Relaxed surfaces of PdCu (Pm-3m)

Miller indices refer to the conventional cell with roughly a = 3.0 Å. A slab's termination, or an adsorbate's site, needn't be the most stable one. Unless it was free, the lattice is the bulk crystal's, which may come from another functional.

A (110) slab (7 Cu and 7 Pd atoms), relaxed in PBEsol:
14
Lattice="2.9616 0 0 0 4.1884 0 0 0 26.8451" pbc="T T F"
Pd 0 0 7.176
Cu 1.481 2.094 7.152
Cu 1.481 0 9.239
Pd 0 2.094 9.235
Pd 0 0 11.33
Cu 1.481 2.094 11.328
Cu 1.481 0 13.423
Pd 0 2.094 13.423
Pd 0 0 15.515
Cu 1.481 2.094 15.517
Cu 1.481 0 17.606
Pd 0 2.094 17.61
Pd 0 0 19.669
Cu 1.481 2.094 19.693

A (211) slab (13 Cu and 13 Pd atoms), relaxed in PBEsol:
26
Lattice="4.1884 0 0 0 5.1297 0 0 0 28.7889" pbc="T T F"
Cu 0 2.524 7.303
Pd 0 5.105 7.299
Cu 2.094 1.08 8.243
Pd 2.094 3.604 8.277
Pd 0 1.669 9.626
Cu 0 4.222 9.623
Pd 2.094 0.071 10.745
Cu 2.094 2.646 10.718
Cu 0 0.838 12.01
Pd 0 3.406 11.996
Pd 2.094 1.733 13.175
Cu 2.094 4.298 13.177
Pd 0 0 14.394
Cu 0 2.565 14.394
Cu 2.094 0.832 15.612
Pd 2.094 3.396 15.614
Pd 0 1.723 16.793
Cu 0 4.292 16.779
Pd 2.094 5.059 18.044
Cu 2.094 2.484 18.071
Cu 0 0.908 19.166
Pd 0 3.461 19.163
Pd 2.094 1.526 20.512
Cu 2.094 4.049 20.546
Pd 0 0.024 21.49
Cu 0 2.606 21.486

A (320) slab (30 Cu and 30 Pd atoms), relaxed in PBEsol:
60
Lattice="2.9616 0 0 0 21.3566 0 0 0 26.6011" pbc="T T F"
Cu 1.481 20.849 7.417
Pd 0 1.552 7.72
Pd 0 12.336 7.756
Cu 1.481 3.625 8
Cu 1.481 14.383 8.053
Pd 0 16.452 8.33
Pd 0 5.69 8.362
Cu 1.481 7.772 8.622
Cu 1.481 18.552 8.607
Pd 0 9.836 8.935
Pd 0 20.5 9.403
Cu 1.481 11.816 9.739
Cu 1.481 1.22 9.761
Pd 0 3.297 10.053
Pd 0 13.906 10.086
Cu 1.481 15.989 10.34
Cu 1.481 5.373 10.402
Pd 0 7.457 10.676
Pd 0 18.054 10.692
Cu 1.481 9.537 11.01
Cu 1.481 20.033 11.452
Pd 0 0.757 11.811
Pd 0 11.515 11.792
Cu 1.481 2.833 12.093
Cu 1.481 13.576 12.158
Pd 0 4.905 12.444
Pd 0 15.65 12.405
Cu 1.481 6.977 12.72
Cu 1.481 17.73 12.764
Pd 0 9.038 13.084
Pd 0 19.711 13.517
Cu 1.481 11.019 13.837
Cu 1.481 0.415 13.881
Pd 0 2.488 14.157
Pd 0 13.099 14.196
Cu 1.481 15.173 14.444
Cu 1.481 4.56 14.508
Pd 0 6.636 14.79
Pd 0 17.234 14.809
Cu 1.481 8.716 15.149
Cu 1.481 19.212 15.591
Pd 0 10.695 15.909
Pd 0 21.292 15.925
Cu 1.481 2.019 16.199
Cu 1.481 12.76 16.261
Pd 0 4.096 16.549
Pd 0 14.843 16.515
Cu 1.481 6.173 16.84
Cu 1.481 16.933 16.862
Pd 0 8.249 17.198
Pd 0 18.914 17.666
Cu 1.481 10.197 17.994
Cu 1.481 20.978 17.979
Pd 0 1.703 18.24
Pd 0 12.297 18.271
Cu 1.481 14.366 18.549
Cu 1.481 3.768 18.601
Pd 0 16.413 18.845
Pd 0 5.841 18.881
Cu 1.481 7.9 19.184

A (320) slab (15 Cu and 15 Pd atoms), relaxed in PBEsol with the first 12 atoms held:
30
Lattice="2.9616 0 0 0 10.6783 0 0 0 26.1904" pbc="T T F"
Pd 0 7.393 10.836
Cu 1.481 9.446 11.247
Pd 0 0.821 11.658
Cu 1.481 2.875 12.068
Pd 0 4.928 12.479
Cu 1.481 6.982 12.89
Pd 0 9.035 13.301
Cu 1.481 0.411 13.711
Pd 0 2.464 14.122
Cu 1.481 4.518 14.533
Pd 0 6.571 14.943
Cu 1.481 8.625 15.354
Cu 1.481 10.223 7.267
Pd 0 1.609 7.585
Cu 1.481 3.671 7.974
Pd 0 5.732 8.405
Cu 1.481 7.812 8.718
Pd 0 9.818 9.226
Cu 1.481 1.218 9.604
Pd 0 3.282 10.016
Cu 1.481 5.338 10.426
Pd 0 10.668 15.771
Cu 1.481 2.043 16.175
Pd 0 4.102 16.58
Cu 1.481 6.174 16.942
Pd 0 8.223 17.436
Cu 1.481 10.274 17.812
Pd 0 1.654 18.204
Cu 1.481 3.706 18.62
Pd 0 5.758 18.918

A (210) slab (24 Cu and 24 Pd atoms), relaxed in PBEsol:
48
Lattice="2.9616 0 0 0 13.2448 0 0 0 30.1737" pbc="T T F"
Pd 0 13.176 7.411
Cu 1.481 1.946 7.91
Cu 1.481 8.523 7.905
Pd 0 3.987 8.383
Pd 0 10.55 8.363
Cu 1.481 6.06 8.869
Cu 1.481 12.444 9.325
Pd 0 7.93 9.826
Pd 0 1.242 9.878
Cu 1.481 3.301 10.329
Cu 1.481 9.971 10.374
Pd 0 5.328 10.888
Pd 0 11.872 11.309
Cu 1.481 7.224 11.798
Cu 1.481 0.648 11.889
Pd 0 2.699 12.334
Pd 0 9.244 12.386
Cu 1.481 4.727 12.905
Cu 1.481 11.149 13.278
Pd 0 6.64 13.794
Pd 0 13.175 13.857
Cu 1.481 1.984 14.303
Cu 1.481 8.655 14.399
Pd 0 4.002 14.893
Pd 0 10.567 15.281
Cu 1.481 5.914 15.774
Cu 1.481 12.586 15.87
Pd 0 1.394 16.316
Pd 0 7.93 16.38
Cu 1.481 3.42 16.896
Cu 1.481 9.842 17.269
Pd 0 5.325 17.787
Pd 0 11.87 17.839
Cu 1.481 0.677 18.285
Cu 1.481 7.345 18.376
Pd 0 2.697 18.865
Pd 0 9.241 19.286
Cu 1.481 4.598 19.8
Cu 1.481 11.268 19.845
Pd 0 0.082 20.296
Pd 0 6.639 20.348
Cu 1.481 2.125 20.849
Cu 1.481 8.51 21.305
Pd 0 4.02 21.81
Pd 0 10.582 21.791
Cu 1.481 6.046 22.268
Cu 1.481 12.623 22.264
Pd 0 1.394 22.763

A (311) slab (30 Cu and 30 Pd atoms), relaxed in PBEsol:
60
Lattice="7.2545 0 0 -2.4182 8.0201 0 0 0 27.6745" pbc="T T F"
Pd 4.68 7.977 7.415
Cu 2.255 0.756 7.676
Cu 1.06 4.651 7.738
Pd 4.786 1.367 8.114
Pd 3.512 5.518 8.093
Cu 0.038 2.285 8.425
Cu -1.209 6.079 8.428
Pd 1.155 6.929 8.795
Pd 2.512 2.95 8.879
Cu 4.957 3.691 9.131
Cu 3.504 7.609 9.57
Pd 1.128 0.335 9.832
Pd -0.016 4.359 9.916
Cu 3.584 1.022 10.28
Cu 2.373 5.172 10.272
Pd 6.035 1.875 10.664
Pd 4.853 5.78 10.697
Cu 1.255 2.532 11.133
Cu 0.011 6.589 11.098
Pd 3.666 3.298 11.471
Pd 2.354 7.279 11.759
Cu 7.196 0.002 12.043
Cu 6.026 3.981 12.118
Pd 2.399 0.701 12.516
Pd 1.192 4.753 12.497
Cu 4.838 1.519 12.917
Cu 3.637 5.419 12.943
Pd -1.222 6.207 13.328
Pd 0.036 2.179 13.382
Cu 2.49 2.944 13.714
Cu 1.137 6.899 13.96
Pd 4.849 3.636 14.347
Pd 3.591 7.664 14.293
Cu -0.009 4.424 14.732
Cu 1.207 0.304 14.758
Pd 3.646 1.122 15.158
Pd 2.435 5.09 15.177
Cu 6.104 1.821 15.631
Cu 4.856 5.862 15.556
Pd 1.274 2.564 15.916
Pd -0.039 6.545 16.204
Cu 2.372 7.311 16.542
Cu 3.616 3.254 16.576
Pd 6.029 4.063 16.978
Pd 4.846 7.968 17.01
Cu 2.461 0.801 17.395
Cu 1.255 4.671 17.402
Pd 4.917 1.488 17.842
Pd 3.643 5.484 17.758
Cu 0.124 2.233 18.104
Cu -1.33 6.152 18.544
Pd 1.116 6.892 18.795
Pd 2.472 2.914 18.879
Cu 4.836 3.764 19.246
Cu 3.59 7.557 19.25
Pd 1.26 0.456 19.56
Pd 0.116 4.325 19.581
Cu 2.567 5.192 19.937
Cu 3.79 1.067 19.999
Pd 6.201 1.866 20.26
